Relaxed point defects in ZnN6 (C2)

Each is one defect in a periodic cell, named by the atoms that it adds and removes. Nearby atoms may have rearranged, and its site needn't be the most stable one. Unless it was free, the lattice is the bulk crystal's, which may come from another functional.

One interstitial S atom (N60SZn10, charge +1, atomic moments summing to 0.6 μB), loosely relaxed in r2SCAN:
71
Lattice="-7.872 0 -6.1267 5.482 -8.4521 -0.1797 -8.574 -2.8174 6.6659" pbc="T T T"
N -5.304 -4.512 -5.274
N -4.473 -7.377 -4.182
N -4.215 -1.795 -4.183
N -5.658 -4.599 -4.105
N -1.844 -5.618 -3.996
N 0.116 -7.664 -3.094
N -4.072 -7.427 -3.078
N -3.878 -1.864 -3.066
N -5.978 -4.668 -3.007
N -7.934 -7.418 -2.93
N -7.637 -1.845 -2.948
N -9.285 -4.587 -2.693
N -11.05 -1.909 -2.723
N -3.67 -7.36 -1.979
N -3.469 -1.869 -1.96
N -8.036 -7.373 -1.787
N -7.882 -1.731 -1.833
N -3.151 -4.652 -1.551
N -8.955 -4.499 -1.574
N 2.835 -7.42 -1.034
N -2.503 -4.833 -0.667
N -8.159 -1.585 -0.651
N -8.171 -7.292 -0.576
Zn 1.872 -5.728 -0.528
N -13.636 -4.469 -0.491
Zn -3.791 -8.417 -0.342
N -0.015 -8.899 -0.22
Zn -4.308 -2.123 -0.225
N 0.041 -7.76 -0.086
N -11.116 -7.7 0.049
N 0.08 -6.558 0.038
Zn -9.234 -5.655 0.025
N -0.083 -3.226 -0.023
N -0.042 -2.082 0.015
N -11.096 -8.844 0.093
N -11.099 -6.476 0.15
Zn -14.712 -2.838 0.059
N -0.002 -0.859 0.056
N -5.504 -9.274 0.182
N -5.451 -5.838 0.159
N -5.531 -4.696 0.153
N -5.661 -3.479 0.153
N -10.976 -3.192 0.337
N -10.975 -2.048 0.347
Zn 3.752 -8.491 0.369
Zn -7.272 -8.516 0.695
Zn -7.46 -2.799 0.721
Zn -12.857 -5.692 0.823
Zn -1.539 -5.857 0.929
N -2.882 -7.321 1.066
N -2.899 -1.663 1.061
N -8.324 -10.16 1.23
N -8.401 -4.449 1.345
N -1.942 -10.138 2.162
N -3.276 -7.461 2.221
N -7.186 -7.374 2.301
N -1.751 -4.558 2.306
N -3.064 -1.797 2.269
N -8.399 -10.343 2.435
N -8.472 -4.548 2.559
S -10.288 -6.955 2.67
N -5.167 -10.455 3.342
N -1.566 -10.221 3.272
N -3.628 -7.593 3.302
N -5.212 -4.596 3.335
N -6.87 -7.455 3.427
N -8.536 -4.627 3.701
N -1.179 -10.182 4.38
N -5.433 -10.352 4.451
N -5.466 -4.549 4.452
N -6.55 -7.407 4.557

One interstitial Ni atom (N60NiZn10, charge +2), loosely relaxed in r2SCAN:
71
Lattice="-7.872 0 -6.1267 5.482 -8.4521 -0.1797 -8.574 -2.8174 6.6659" pbc="T T T"
N -5.254 -4.536 -5.381
N -4.35 -1.806 -4.255
N -4.701 -7.461 -4.227
N -5.505 -4.62 -4.189
N 0.096 -7.623 -3.267
N -4.164 -7.461 -3.207
N -3.906 -1.895 -3.173
N -8.004 -7.325 -3.078
N -5.709 -4.676 -3.06
N -11.372 -1.816 -2.916
Ni -1.727 -7.468 -2.761
N -9.423 -4.541 -2.684
N -7.342 -0.897 -2.712
N -1.583 -5.564 -2.63
N -3.558 -7.424 -2.158
N -3.447 -1.882 -2.09
N -8.105 -7.316 -1.935
N -2.066 -5.034 -1.704
N -7.667 -1.432 -1.703
N -9.026 -4.507 -1.585
N 2.9 -7.295 -1.152
N -8.077 -1.973 -0.753
N -8.241 -7.267 -0.725
N -2.48 -4.537 -0.705
Zn 1.774 -5.694 -0.609
N -13.579 -4.558 -0.619
Zn -3.726 -2.879 -0.442
Zn -4.221 -7.754 -0.277
N -5.499 -6.093 -0.158
N -0.022 -8.857 -0.071
Zn -14.723 -2.981 -0.128
N -5.565 -9.122 0.022
N -0.004 -7.714 -0.019
N 0.027 -6.486 0.011
Zn -9.236 -5.649 0.019
N -5.473 -4.947 -0.042
Zn 3.631 -8.591 0.101
N -5.469 -3.747 0.065
N 0.01 -0.848 0.09
N 0.031 -2.072 0.227
N -10.912 -1.889 0.236
N -10.848 -3.028 0.281
N 0.043 -3.208 0.357
Zn -7.357 -8.454 0.533
N -10.952 -6.515 0.519
N -10.912 -7.728 0.679
Zn -7.215 -2.942 0.747
N -10.886 -8.864 0.841
Zn -12.763 -5.702 0.75
Zn -1.544 -5.66 0.883
N -2.905 -1.725 0.917
N -2.885 -7.2 1.048
N -8.216 -10.269 1.062
N -8.287 -4.521 1.326
N -3.226 -1.782 2.099
N -8.377 -10.362 2.236
N -7.603 -7.465 2.214
N -3.172 -7.43 2.226
N -1.957 -4.47 2.337
N -7.268 -1.717 2.254
N -8.504 -4.614 2.527
N -5.25 -10.277 3.186
N -1.508 -10.229 3.211
N -5.312 -4.795 3.182
N -3.401 -7.622 3.33
N -7.187 -7.5 3.314
N -8.691 -4.691 3.656
N -5.44 -10.213 4.313
N -5.492 -4.692 4.308
N -1.229 -10.159 4.351
N -6.793 -7.427 4.415

One interstitial Ni atom (N60NiZn10), loosely relaxed in r2SCAN:
71
Lattice="-7.872 0 -6.1267 5.482 -8.4521 -0.1797 -8.574 -2.8174 6.6659" pbc="T T T"
N -5.177 -4.473 -5.28
N -4.397 -7.404 -4.216
N -5.378 -4.577 -4.075
N -1.933 -4.699 -3.19
N -0.168 -7.556 -3.086
N -3.941 -7.472 -3.133
N -3.815 -1.765 -3.084
N -7.639 -1.891 -2.983
N -7.65 -7.515 -2.921
N -9.474 -4.679 -2.919
N -5.541 -4.649 -2.943
N -11.326 -1.958 -2.884
N -3.481 -7.442 -2.054
N -2.209 -4.626 -2.077
N -3.417 -1.719 -1.982
N -7.839 -1.789 -1.857
N -7.838 -7.417 -1.794
N -8.998 -4.612 -1.848
N 2.861 -7.283 -1.011
N -2.524 -4.523 -0.903
N -8.082 -1.659 -0.667
N -8.062 -7.285 -0.597
Zn -3.747 -8.479 -0.392
N -13.649 -4.516 -0.422
Zn -3.695 -2.907 -0.425
Zn 1.762 -5.716 -0.35
Zn -9.151 -5.602 -0.152
N -5.502 -9.346 0.044
N -5.295 -5.993 0.028
N 0.025 -8.89 0.12
N 0.016 -7.745 0.135
N -5.438 -3.589 0.089
Zn -14.721 -2.843 0.108
N 0.002 -2.071 0.136
N -0.016 -0.847 0.058
N 0.011 -6.52 0.151
N -10.963 -3.264 0.205
N 0.012 -3.212 0.22
N -10.97 -2.119 0.215
N -10.926 -8.817 0.334
Zn 3.678 -8.524 0.292
N -10.915 -7.672 0.336
N -10.909 -6.446 0.338
N -5.483 -4.834 0.363
Zn -1.784 -5.709 0.491
Zn -7.24 -8.57 0.658
Zn -7.092 -2.746 0.685
Zn -12.648 -5.635 0.879
N -2.849 -7.389 0.999
N -2.839 -1.735 0.966
N -8.342 -4.39 1.183
N -8.349 -10.137 1.254
Ni -5.983 -5.82 1.792
N -2.081 -4.646 2.134
N -3.161 -1.85 2.137
N -3.202 -7.446 2.165
N -6.937 -7.462 2.285
N -8.762 -4.397 2.332
N -7.397 -1.747 2.377
N -8.559 -10.265 2.453
N -12.788 -4.519 2.478
N -1.536 -10.263 3.306
N -5.377 -10.232 3.313
N -3.524 -7.47 3.268
N -5.975 -4.984 3.384
N -9.094 -4.39 3.432
N -7.064 -7.612 3.465
N -5.53 -10.18 4.449
N -1.156 -10.222 4.418
N -5.873 -4.81 4.521
N -7.185 -7.548 4.624

One interstitial Ni atom (N60NiZn10, charge -2), loosely relaxed in r2SCAN:
71
Lattice="-7.872 0 -6.1267 5.482 -8.4521 -0.1797 -8.574 -2.8174 6.6659" pbc="T T T"
N -5.162 -4.537 -5.289
N -4.414 -7.418 -4.138
N -5.436 -4.606 -4.106
N -2.044 -4.68 -3.212
N -3.896 -1.791 -3.202
N -0.39 -7.719 -3.13
N -3.946 -7.476 -3.062
N -5.662 -4.649 -2.978
N -11.432 -1.891 -3
N -9.365 -4.685 -2.889
N -7.635 -1.929 -2.868
N -7.588 -7.504 -2.838
N -2.292 -4.573 -2.095
N -3.584 -1.746 -2.069
N -3.478 -7.436 -1.985
N -8.904 -4.682 -1.81
N -7.787 -7.433 -1.709
N -7.823 -1.799 -1.74
N 2.849 -7.179 -1.055
N -2.584 -4.432 -0.921
Zn 1.765 -5.396 -0.682
N -8.049 -1.64 -0.554
N -8.019 -7.332 -0.513
Zn -3.883 -2.88 -0.487
Zn -3.747 -8.446 -0.297
N -5.5 -9.399 -0.138
N 0.058 -7.508 -0.061
N 0.019 -6.283 -0.108
Zn -9.131 -5.655 -0.089
N -11.019 -3.311 -0.136
N -10.978 -2.167 -0.05
N 0.078 -8.652 -0.01
N -0.033 -3.141 0.123
Zn -14.583 -2.943 0.054
N -0.065 -1.994 0.102
N -0.056 -0.772 0.072
N -5.161 -5.873 0.236
Zn 3.638 -8.411 0.285
N -10.929 -7.684 0.421
N -10.917 -6.46 0.363
N -5.459 -3.519 0.378
N -10.968 -8.827 0.486
Zn -1.788 -5.586 0.456
Zn -12.777 -5.679 0.658
N -5.512 -4.783 0.726
Zn -7.168 -8.661 0.769
Zn -7.145 -2.762 0.866
N -2.902 -1.657 0.863
N -2.736 -7.337 1.009
N -8.487 -4.351 1.25
N -8.392 -10.168 1.268
Ni -5.973 -6.053 1.919
N -3.243 -1.776 2.028
N -2.953 -7.398 2.209
N -1.949 -4.589 2.158
N -2.034 -10.137 2.292
N -6.483 -7.757 2.287
N -12.768 -4.543 2.331
N -8.68 -10.349 2.44
N -8.87 -4.474 2.405
N -3.133 -7.419 3.342
N -5.132 -10.435 3.357
N -1.633 -10.165 3.397
N -6.764 -8.012 3.509
N -9.194 -4.575 3.501
N -6.32 -5.808 3.704
N -6.178 -4.687 4.321
N -5.414 -10.23 4.449
N -6.532 -7.039 4.389
N -1.264 -10.077 4.508
N -5.946 -4.604 5.612

One interstitial Ni atom (N60NiZn10, charge -1, atomic moments summing to 0.9 μB), loosely relaxed in r2SCAN:
71
Lattice="-7.872 0 -6.1267 5.482 -8.4521 -0.1797 -8.574 -2.8174 6.6659" pbc="T T T"
N -5.199 -4.532 -5.267
N -4.378 -7.4 -4.147
N -5.438 -4.622 -4.076
N -2.113 -4.662 -3.241
N -3.946 -1.77 -3.197
N -0.407 -7.658 -3.118
N -3.956 -7.465 -3.054
N -11.302 -1.872 -2.96
N -9.432 -4.702 -2.938
N -5.633 -4.688 -2.945
N -7.578 -1.967 -2.92
N -7.554 -7.482 -2.848
N -2.343 -4.549 -2.121
N -3.647 -1.709 -2.063
N -3.536 -7.422 -1.957
N -8.964 -4.677 -1.861
N -7.801 -1.85 -1.799
N -7.746 -7.398 -1.72
N 2.853 -7.168 -1.063
N -2.608 -4.406 -0.939
Zn 1.743 -5.442 -0.635
N -8.069 -1.704 -0.618
N -7.972 -7.277 -0.522
Zn -3.834 -2.821 -0.464
Zn -3.713 -8.524 -0.327
N -5.493 -9.406 -0.065
N 0.036 -7.53 -0.073
N -0.015 -6.305 -0.123
Zn -9.183 -5.644 -0.147
N -11.037 -3.316 -0.065
N 0.055 -8.674 -0.017
N -10.993 -2.173 0.023
N -0.034 -0.762 0.04
N -0.036 -3.132 0.068
Zn -14.602 -2.895 0.074
N -0.048 -1.985 0.057
Zn 3.672 -8.385 0.275
N -10.949 -6.466 0.324
N -10.958 -8.835 0.434
N -10.943 -7.691 0.376
Zn -1.87 -5.645 0.407
N -5.461 -3.474 0.39
N -4.85 -5.766 0.506
Zn -12.783 -5.707 0.715
Zn -7.193 -8.64 0.756
N -5.43 -4.696 0.768
Zn -7.209 -2.764 0.836
N -2.869 -1.633 0.877
N -2.681 -7.455 0.994
N -8.446 -4.417 1.23
N -8.387 -10.145 1.279
Ni -5.955 -6.01 1.954
N -2.023 -4.629 2.111
N -3.164 -1.759 2.055
N -2.934 -7.483 2.187
N -2.042 -10.198 2.304
N -6.564 -7.69 2.294
N -12.809 -4.529 2.333
N -8.868 -4.519 2.377
N -8.689 -10.308 2.452
N -5.201 -10.428 3.332
N -3.146 -7.477 3.316
N -1.599 -10.196 3.393
N -6.802 -7.979 3.52
N -9.227 -4.604 3.462
N -6.285 -5.827 3.748
N -5.447 -10.222 4.432
N -6.538 -7.043 4.41
N -6.197 -4.679 4.385
N -1.185 -10.086 4.486
N -5.924 -4.589 5.633

One interstitial Ni atom (N60NiZn10, charge +1, atomic moments summing to 1 μB), loosely relaxed in r2SCAN:
71
Lattice="-7.872 0 -6.1267 5.482 -8.4521 -0.1797 -8.574 -2.8174 6.6659" pbc="T T T"
N -5.235 -4.462 -5.273
N -4.416 -7.353 -4.241
N -4.304 -1.729 -4.244
N -5.427 -4.545 -4.066
N -1.837 -4.826 -3.186
N -0.26 -7.627 -3.113
N -4.032 -7.422 -3.132
N -7.743 -1.938 -3.065
N -3.891 -1.772 -3.145
N -7.56 -7.474 -2.894
N -5.579 -4.594 -2.931
N -11.257 -1.949 -2.907
N -9.482 -4.718 -2.832
N -2.121 -4.704 -2.081
N -3.65 -7.377 -2.024
N -3.49 -1.695 -2.046
N -7.846 -1.771 -1.936
N -7.768 -7.418 -1.768
N -9.038 -4.653 -1.747
N 2.826 -7.296 -1.03
N -2.439 -4.547 -0.911
N -7.996 -1.579 -0.736
N -8.013 -7.324 -0.57
N -13.636 -4.513 -0.496
Zn -3.45 -2.877 -0.494
Zn -3.752 -8.498 -0.422
Zn 1.777 -5.72 -0.355
Zn -9.222 -5.701 -0.093
N 0.016 -0.843 0.035
N -5.452 -9.416 0.092
N -5.28 -3.417 0.074
Zn -14.738 -2.804 0.068
N 0.028 -2.067 0.106
N 0.028 -7.724 0.25
N 0.004 -6.52 0.184
N -5.134 -5.802 0.188
N 0.029 -3.208 0.183
N -10.974 -8.907 0.289
N 0.082 -8.871 0.322
Zn 3.743 -8.465 0.282
N -10.987 -7.762 0.295
N -10.992 -6.536 0.292
N -5.436 -4.629 0.317
N -10.875 -2.185 0.332
N -10.83 -3.329 0.389
Zn -1.832 -5.719 0.554
Zn -6.627 -2.107 0.566
Zn -7.206 -8.656 0.662
Zn -12.687 -5.673 0.838
N -2.754 -1.707 0.949
N -2.857 -7.424 0.999
N -8.349 -10.171 1.249
N -8.317 -4.932 1.479
Ni -6.461 -5.6 1.597
N -3.087 -1.842 2.116
N -3.251 -7.491 2.156
N -2.057 -4.675 2.207
N -6.917 -7.461 2.253
N -7.472 -1.859 2.311
N -8.606 -10.315 2.438
N -8.844 -4.618 2.537
N -1.584 -10.305 3.236
N -3.601 -7.537 3.248
N -5.518 -10.233 3.281
N -5.902 -4.801 3.293
N -7.031 -7.593 3.43
N -9.273 -4.293 3.552
N -1.215 -10.229 4.346
N -5.616 -10.188 4.422
N -5.838 -4.714 4.443
N -7.151 -7.587 4.586

One interstitial Ni atom (N60NiZn10, charge +4), loosely relaxed in r2SCAN:
71
Lattice="-7.872 0 -6.1267 5.482 -8.4521 -0.1797 -8.574 -2.8174 6.6659" pbc="T T T"
N -5.332 -4.382 -5.253
N -4.378 -7.156 -4.272
N -5.516 -4.327 -4.039
N -0.644 -7.96 -3.355
N -3.683 -1.808 -3.303
N -7.886 -1.899 -3.186
N -4.16 -7.215 -3.118
N -1.968 -4.885 -3.106
N -5.666 -4.243 -2.91
N -11.203 -1.81 -2.901
N -9.323 -4.675 -2.775
N -7.06 -7.162 -2.299
N -3.32 -1.702 -2.19
N -7.892 -1.62 -2.079
N -3.978 -7.149 -1.962
N -2.237 -4.708 -2.008
N 0.943 -4.929 -1.856
N -8.759 -4.74 -1.74
N -7.207 -7.24 -1.171
N 2.821 -7.208 -0.987
N -7.935 -1.306 -0.894
N -2.544 -4.493 -0.837
Zn -3.768 -8.378 -0.476
Zn -3.234 -2.667 -0.509
Zn -14.755 -2.885 -0.227
Zn 1.713 -5.799 -0.133
N 0.036 -0.831 -0.058
N -7.463 -7.37 0.035
Zn -9.537 -5.246 -0.042
N -5.224 -3.064 0.014
N -11.015 -6.514 0.124
N -5.76 -5.351 0.057
N -5.512 -4.213 0.067
N -0.007 -2.052 0.054
N -5.26 -9.58 0.225
N -10.797 -8.872 0.193
N -10.887 -7.733 0.163
N -0.057 -3.189 0.166
Zn 3.879 -8.311 0.306
N -10.476 -3.468 0.404
N -10.58 -2.324 0.393
N -0.057 -6.455 0.547
Zn -6.657 -1.737 0.468
Zn -12.761 -5.764 0.673
Zn -1.951 -5.612 0.665
N -0.042 -7.628 0.796
Zn -7.032 -9.12 0.985
N -3.092 -7.253 1.011
N -2.701 -1.515 0.961
N -8.333 -10.529 1.121
N -0.015 -8.753 1.065
Ni -6.665 -6.261 1.437
N -8.273 -5.177 1.529
N -7.642 -2.109 2.121
N -3.033 -1.686 2.126
N -3.368 -7.504 2.185
N -12.606 -4.593 2.244
N -8.805 -10.656 2.254
N -1.976 -4.538 2.313
N -7.121 -7.735 2.516
N -8.652 -4.921 2.668
N -5.718 -5.325 2.886
N -7.173 -2.013 3.198
N -5.706 -10.227 3.319
N -3.628 -7.715 3.279
N -7.357 -7.741 3.691
N -8.992 -4.649 3.729
N -5.801 -5.094 4.034
N -1.238 -10.325 4.091
N -5.723 -10.133 4.462
N -5.802 -4.784 5.187

One interstitial Fe atom (FeN60Zn10, charge +2, atomic moments summing to 3.8 μB), loosely relaxed in r2SCAN:
71
Lattice="-7.872 0 -6.1267 5.482 -8.4521 -0.1797 -8.574 -2.8174 6.6659" pbc="T T T"
N -5.237 -4.656 -5.404
N -5.611 -4.744 -4.236
N -4.2 -7.329 -4.064
N -4.363 -1.904 -4.147
N -0.139 -7.586 -3.31
N -7.579 -7.616 -3.131
N -5.947 -4.833 -3.146
N -9.578 -4.549 -3.058
N -2.251 -3.683 -3.091
N -7.853 -1.783 -3.133
N -4.542 -2.037 -2.972
N -3.842 -7.364 -2.945
N -11.241 -1.781 -2.724
N -7.829 -7.515 -2.02
N -2.396 -4.049 -2.003
N -7.95 -1.731 -1.991
N -9.3 -4.482 -1.918
N -3.498 -7.283 -1.827
N -4.656 -2.065 -1.818
N 2.986 -7.469 -0.948
N -2.617 -4.363 -0.869
N -8.12 -7.383 -0.832
N -8.079 -1.649 -0.779
Zn 1.774 -5.795 -0.654
N -13.494 -4.503 -0.584
Zn -9.202 -5.74 -0.469
Zn -3.635 -8.499 -0.259
N 0.013 -6.553 -0.116
N 0.079 -3.241 -0.133
Zn -14.628 -2.889 -0.144
Zn -3.781 -2.828 -0.066
N 0.059 -2.096 -0.112
N 0.058 -0.869 -0.098
N -0.006 -7.769 0.051
N -0.037 -8.898 0.228
N -5.393 -9.356 0.318
N -5.44 -6.123 0.308
Zn -1.714 -5.677 0.373
N -5.414 -4.981 0.367
N -5.397 -3.761 0.453
Zn -7.102 -2.762 0.491
Zn -7.267 -8.501 0.551
Zn 3.938 -8.52 0.565
N -10.83 -6.169 0.726
Zn -12.939 -5.78 0.757
N -8.062 -4.623 0.809
N -10.815 -2.081 0.752
N -8.269 -10.208 1.035
N -10.735 -7.382 0.994
N -2.767 -7.291 1.026
N -10.768 -3.213 0.98
N -2.825 -1.603 1.098
N -10.665 -8.49 1.25
N -1.995 -4.491 1.934
N -8.352 -4.693 1.965
N -8.511 -10.324 2.229
N -7.488 -7.483 2.235
N -2.937 -7.354 2.235
N -7.684 -1.862 2.171
N -3.122 -1.709 2.288
Fe -10.754 -4.623 2.56
N -1.761 -10.326 3.084
N -8.664 -4.724 3.093
N -7.011 -7.577 3.304
N -5.087 -4.842 3.257
N -3.075 -7.382 3.373
N -10.919 -3.008 3.863
N -1.342 -10.245 4.176
N -6.524 -7.575 4.374
N -5.34 -4.689 4.361
N -5.526 -10.878 4.678

One interstitial Fe atom (FeN60Zn10, charge +4), loosely relaxed in r2SCAN:
71
Lattice="-7.872 0 -6.1267 5.482 -8.4521 -0.1797 -8.574 -2.8174 6.6659" pbc="T T T"
N -5.278 -4.334 -5.146
N -4.749 -7.247 -4.332
N -0.196 -7.726 -4.194
N -5.451 -4.288 -3.932
N -3.687 -1.812 -3.305
N -4.393 -7.293 -3.205
N -7.826 -1.919 -3.223
N -0.453 -7.969 -3.108
N -1.616 -4.94 -3.13
N -11.342 -2.165 -2.918
N -9.242 -4.691 -2.798
N -5.605 -4.225 -2.802
N -7.292 -7.245 -2.343
N -3.292 -1.796 -2.198
N -4.048 -7.248 -2.091
N -1.981 -4.793 -2.054
N -7.857 -1.672 -2.109
N -8.77 -4.673 -1.713
N -7.397 -7.285 -1.208
N 2.77 -7.325 -1.004
N -2.389 -4.614 -0.91
N -7.929 -1.389 -0.913
Zn -3.721 -8.394 -0.551
Zn -3.19 -2.849 -0.58
Zn -9.766 -10.518 -0.162
N 0.146 -2.97 -0.174
Zn -9.665 -5.141 -0.086
N 0.054 -1.83 -0.119
N -0.099 -0.619 -0.054
N -10.895 -8.796 0.031
N -7.597 -7.377 0.01
N -5.195 -3.249 0.003
N -10.958 -7.649 0.081
N -11.097 -6.454 0.136
Zn 1.938 -5.874 0.053
N -5.649 -5.552 0.146
N -5.428 -4.396 0.118
N -5.279 -9.525 0.187
Zn 3.587 -8.528 0.356
N 0.067 -6.513 0.426
N -10.597 -2.265 0.416
Zn -6.61 -1.824 0.419
N -10.48 -3.404 0.504
N 0.073 -7.699 0.6
Zn -1.795 -5.697 0.613
Zn -12.907 -5.64 0.679
N 0.118 -8.837 0.795
N -2.975 -7.309 0.932
Zn -7.028 -9.07 0.997
N -2.736 -1.803 0.985
N -8.468 -10.3 1.303
Fe -6.918 -6.148 1.391
N -8.463 -5.265 1.582
N -3.38 -7.478 2.08
N -3.126 -2.001 2.129
N -1.797 -4.623 2.245
N -7.417 -2.23 2.151
N -12.629 -4.505 2.255
N -6.978 -7.631 2.477
N -8.781 -4.744 2.67
N -5.978 -5.089 2.815
N -3.755 -7.621 3.154
N -5.726 -10.233 3.301
N -7.028 -2.055 3.251
N -9.149 -4.28 3.639
N -6.948 -7.625 3.693
N -5.865 -5.022 3.988
N -1.171 -10.354 4.168
N -5.759 -10.198 4.449
N -7.014 -7.624 4.833
N -5.735 -4.844 5.141

One interstitial Fe atom (FeN60Zn10, atomic moments summing to 2.1 μB), loosely relaxed in r2SCAN:
71
Lattice="-7.872 0 -6.1267 5.482 -8.4521 -0.1797 -8.574 -2.8174 6.6659" pbc="T T T"
N -5.231 -4.517 -5.202
N -4.467 -7.416 -4.238
N -4.318 -1.713 -4.204
N -5.499 -4.611 -4.012
N -1.782 -4.816 -3.223
N -0.19 -7.567 -3.128
N -4.044 -7.428 -3.141
N -7.771 -1.949 -3.05
N -3.933 -1.749 -3.095
N -7.744 -7.483 -2.955
N -9.492 -4.707 -2.864
N -5.723 -4.675 -2.888
N -11.314 -1.953 -2.942
N -2.077 -4.677 -2.122
N -3.63 -7.334 -2.046
N -3.555 -1.669 -1.988
N -7.86 -1.745 -1.925
N -7.889 -7.437 -1.818
N -9.096 -4.665 -1.76
N 2.834 -7.354 -1.035
N -2.409 -4.515 -0.959
N -7.987 -1.514 -0.731
N -8.08 -7.341 -0.614
Zn -3.529 -2.918 -0.487
Zn -3.753 -8.425 -0.416
Zn 1.842 -5.726 -0.373
N -13.588 -4.508 -0.427
Zn -9.292 -5.727 -0.117
N -5.443 -9.358 0.047
N 0.08 -3.213 0.049
Zn -14.612 -2.866 0.034
N 0.066 -2.068 0.04
N 0.06 -0.843 0.031
N 0.031 -6.478 0.089
N -5.312 -3.396 0.085
N 0.049 -7.683 0.197
N 0.084 -8.826 0.314
Zn 3.772 -8.509 0.276
N -11.046 -6.574 0.322
N -5.185 -5.771 0.268
N -10.855 -2.128 0.307
N -11.025 -8.943 0.383
N -11.036 -7.797 0.354
N -5.542 -4.6 0.437
N -10.802 -3.268 0.384
Zn -1.799 -5.671 0.503
Zn -7.19 -8.593 0.635
Zn -6.63 -2.11 0.591
Zn -12.755 -5.683 0.874
N -2.731 -1.749 0.934
N -2.788 -7.387 0.977
N -8.334 -10.118 1.223
N -8.419 -4.972 1.456
Fe -6.439 -5.566 1.769
N -3.13 -7.471 2.148
N -3.102 -1.858 2.091
N -6.819 -7.484 2.249
N -2.015 -4.636 2.158
N -7.543 -1.858 2.299
N -8.561 -10.261 2.415
N -8.978 -4.679 2.501
N -1.671 -10.293 3.23
N -5.408 -10.262 3.287
N -3.429 -7.535 3.254
N -6.752 -7.627 3.441
N -6.109 -4.763 3.388
N -9.411 -4.386 3.527
N -1.329 -10.203 4.347
N -5.555 -10.231 4.424
N -5.845 -4.93 4.532
N -6.619 -7.515 4.599

One interstitial Fe atom (FeN60Zn10, charge -2, atomic moments summing to 1.8 μB), loosely relaxed in r2SCAN:
71
Lattice="-7.872 0 -6.1267 5.482 -8.4521 -0.1797 -8.574 -2.8174 6.6659" pbc="T T T"
N -5.309 -4.439 -5.342
N -4.432 -1.786 -4.258
N -4.74 -7.6 -4.185
N -5.595 -4.551 -4.167
N -0.99 -7.668 -3.349
N -4.014 -1.732 -3.163
N -4.264 -7.553 -3.113
N -7.786 -7.367 -3.098
N -8.162 -2.142 -3.085
N -9.613 -4.719 -2.958
N -5.84 -4.626 -3.044
N -11.336 -1.973 -3.018
N -1.213 -5.206 -2.77
N -0.809 -8.532 -2.649
N -2.151 -4.52 -2.339
N -3.636 -1.575 -2.058
N -3.801 -7.411 -2.042
N -7.823 -7.246 -1.954
N -8.166 -1.972 -1.95
N -9.386 -4.641 -1.808
N 3.018 -7.266 -1.071
N -2.495 -4.445 -1.075
N -7.876 -7.078 -0.751
N -8.17 -1.738 -0.753
Zn 1.853 -5.644 -0.603
Zn -3.569 -2.918 -0.6
N -13.501 -4.459 -0.467
Zn -3.706 -8.487 -0.394
Zn -9.233 -5.684 -0.127
N 0.088 -3.183 -0.137
N 0.063 -2.037 -0.09
N 0.15 -6.48 -0.003
N 0.062 -0.813 -0.043
N -5.386 -3.577 0.101
N -5.454 -9.242 0.183
N 0.156 -7.693 0.151
Zn -1.673 -5.595 0.238
N -5.333 -4.798 0.212
Zn -14.511 -2.763 0.177
N 0.13 -8.83 0.3
Zn 3.769 -8.5 0.282
N -5.252 -5.936 0.312
N -10.938 -3.154 0.542
N -10.932 -2.011 0.451
Zn -7.307 -8.456 0.59
Zn -7.154 -2.808 0.592
N -10.799 -6.49 0.664
N -2.692 -7.339 0.837
Zn -12.587 -5.739 0.791
N -2.784 -1.762 0.852
N -8.559 -9.774 1.082
N -8.22 -4.469 1.11
N -10.591 -7.669 1.175
N -11.31 -8.64 1.461
N -2.954 -7.409 2.026
N -1.986 -4.679 2.022
N -3.146 -1.883 2.007
N -7.137 -7.231 2.229
N -7.509 -1.739 2.204
Fe -9.641 -8.973 2.28
N -8.492 -4.547 2.296
N -1.613 -10.3 3.128
N -3.175 -7.448 3.153
N -5.078 -10.269 3.283
N -6.769 -7.358 3.334
N -5.35 -4.6 3.312
N -8.732 -4.612 3.418
N -1.216 -10.318 4.227
N -5.295 -10.195 4.406
N -6.377 -7.391 4.447
N -5.476 -4.543 4.452

One interstitial Fe atom (FeN60Zn10, charge -1, atomic moments summing to 2.8 μB), loosely relaxed in r2SCAN:
71
Lattice="-7.872 0 -6.1267 5.482 -8.4521 -0.1797 -8.574 -2.8174 6.6659" pbc="T T T"
N -5.511 -4.272 -5.339
N -3.061 -5.604 -4.931
N -4.379 -1.726 -4.238
N -4.796 -7.662 -4.108
N -5.682 -4.44 -4.147
N -1.084 -7.585 -3.401
N -3.892 -1.799 -3.177
N -4.266 -7.584 -3.064
N -7.855 -7.363 -3.086
N -7.994 -2.148 -3.148
N -5.825 -4.564 -3.012
N -11.271 -2.03 -2.972
N -1.102 -4.796 -2.894
N -9.609 -4.713 -2.879
N -0.698 -8.341 -2.664
N -3.395 -1.777 -2.104
N -3.747 -7.42 -2.02
N -1.763 -4.678 -1.957
N -8.021 -1.978 -2.014
N -7.875 -7.271 -1.938
N -9.315 -4.647 -1.749
N 2.951 -7.254 -1.008
N -2.426 -4.581 -0.945
N -8.048 -1.76 -0.812
N -7.915 -7.138 -0.731
Zn 1.84 -5.607 -0.559
N -13.579 -4.363 -0.528
Zn -3.576 -2.917 -0.526
Zn -3.628 -8.569 -0.407
N -0.011 -3.063 -0.292
N 0.011 -1.923 -0.181
N 0.08 -6.478 -0.059
Zn -9.295 -5.775 -0.09
N 0.034 -0.704 -0.063
N -5.344 -3.665 0.031
N 0.147 -7.695 0.092
N -5.307 -4.892 0.094
Zn -14.561 -2.643 0.066
N -5.378 -9.314 0.165
N 0.199 -8.83 0.226
N -5.266 -6.032 0.152
Zn 3.718 -8.493 0.333
N -10.889 -2.083 0.421
Zn -1.683 -5.734 0.536
N -10.923 -3.226 0.496
Zn -7.139 -2.92 0.534
Zn -7.175 -8.456 0.618
N -10.965 -6.495 0.574
Zn -12.726 -5.648 0.729
N -2.746 -7.407 0.923
N -2.747 -1.811 0.889
N -8.495 -9.739 1.058
N -8.218 -4.552 1.089
N -10.853 -7.64 1.166
Fe -9.83 -9.031 2.001
N -3.061 -7.506 2.102
N -2.049 -4.66 2.113
N -3.1 -1.941 2.051
N -7.449 -1.785 2.107
N -6.933 -7.239 2.213
N -8.457 -4.587 2.286
N -1.606 -10.271 3.051
N -3.329 -7.572 3.214
N -6.682 -7.351 3.35
N -5.358 -4.541 3.262
N -5.084 -10.292 3.359
N -8.669 -4.615 3.414
N -1.264 -10.203 4.165
N -5.518 -4.468 4.397
N -5.334 -10.195 4.474
N -6.407 -7.354 4.496
